Relaxed crystal structures

Rb2ZnTe2 (Ibam), relaxed in r2SCAN:
{"group": "Ibam", "cell": {"a": 7.562, "b": 14.633, "c": 7.067}, "sites": [["Rb", "8j", 0.1809, 0.3578, 0], ["Zn", "4a", 0, 0, 0.25], ["Te", "8j", 0.1853, 0.1024, 0]]}

Rb2SnTe5 (I4/mcm), relaxed in r2SCAN:
{"group": "I4/mcm", "cell": {"a": 8.83, "c": 15.639}, "sites": [["Rb", "4a", 0, 0, 0.25], ["Rb", "4c", 0, 0, 0], ["Sn", "4b", 0, 0.5, 0.25], ["Te", "4d", 0, 0.5, 0], ["Te", "16l", 0.1735, 0.6735, 0.1374]]}

RbAuTe2 (P4/mbm), relaxed in r2SCAN:
{"group": "P4/mbm", "cell": {"a": 8.503, "c": 4.022}, "sites": [["Rb", "2a", 0, 0, 0], ["Au", "2d", 0, 0.5, 0], ["Te", "4h", 0.1467, 0.6467, 0.5]]}

RbTaTe3 (P63/mmc), relaxed in r2SCAN:
{"group": "P6_3/mmc", "cell": {"a": 8.066, "c": 6.338}, "sites": [["Rb", "2d", "1/3", "2/3", 0.75], ["Ta", "2a", 0, 0, 0], ["Te", "6h", 0.1647, 0.3294, 0.25]]}

RbTaTe3 (C2221), relaxed in r2SCAN:
{"group": "C222_1", "cell": {"a": 7.951, "b": 13.928, "c": 6.406}, "sites": [["Rb", "4b", 0, 0.1732, 0.25], ["Ta", "4a", 0.5444, 0, 0], ["Te", "4b", 0, 0.6618, 0.25], ["Te", "8c", 0.2506, 0.4203, 0.2774]]}

Rb2Hg3Te4 (Ibam), relaxed in r2SCAN:
{"group": "Ibam", "cell": {"a": 6.999, "b": 12.513, "c": 15.599}, "sites": [["Rb", "8j", 0.2119, 0.1203, 0], ["Hg", "8g", 0, 0.1653, 0.25], ["Hg", "4b", 0.5, 0, 0.25], ["Te", "16k", 0.2235, 0.37, 0.1355]]}

RbAgCdTe2 (I-4m2), relaxed in r2SCAN:
{"group": "I-4m2", "cell": {"a": 4.574, "c": 15.64}, "sites": [["Rb", "2a", 0, 0, 0], ["Ag", "2c", 0, 0.5, 0.25], ["Cd", "2d", 0, 0.5, 0.75], ["Te", "4e", 0, 0, 0.3645]]}

RbNaCdTe2 (I-4m2), relaxed in r2SCAN:
{"group": "I-4m2", "cell": {"a": 4.755, "c": 15.562}, "sites": [["Rb", "2a", 0, 0, 0], ["Na", "2c", 0, 0.5, 0.25], ["Cd", "2d", 0, 0.5, 0.75], ["Te", "4e", 0, 0, 0.3631]]}

RbTlTe2 (I-4m2), relaxed in r2SCAN:
{"group": "I-4m2", "cell": {"a": 4.536, "c": 15.437}, "sites": [["Rb", "2a", 0, 0, 0], ["Tl", "2d", 0, 0.5, 0.75], ["Te", "4e", 0, 0, 0.3663]]}

CsTlTe2 (I-4m2), relaxed in r2SCAN:
{"group": "I-4m2", "cell": {"a": 4.591, "c": 15.981}, "sites": [["Cs", "2a", 0, 0, 0], ["Tl", "2d", 0, 0.5, 0.75], ["Te", "4e", 0, 0, 0.3604]]}
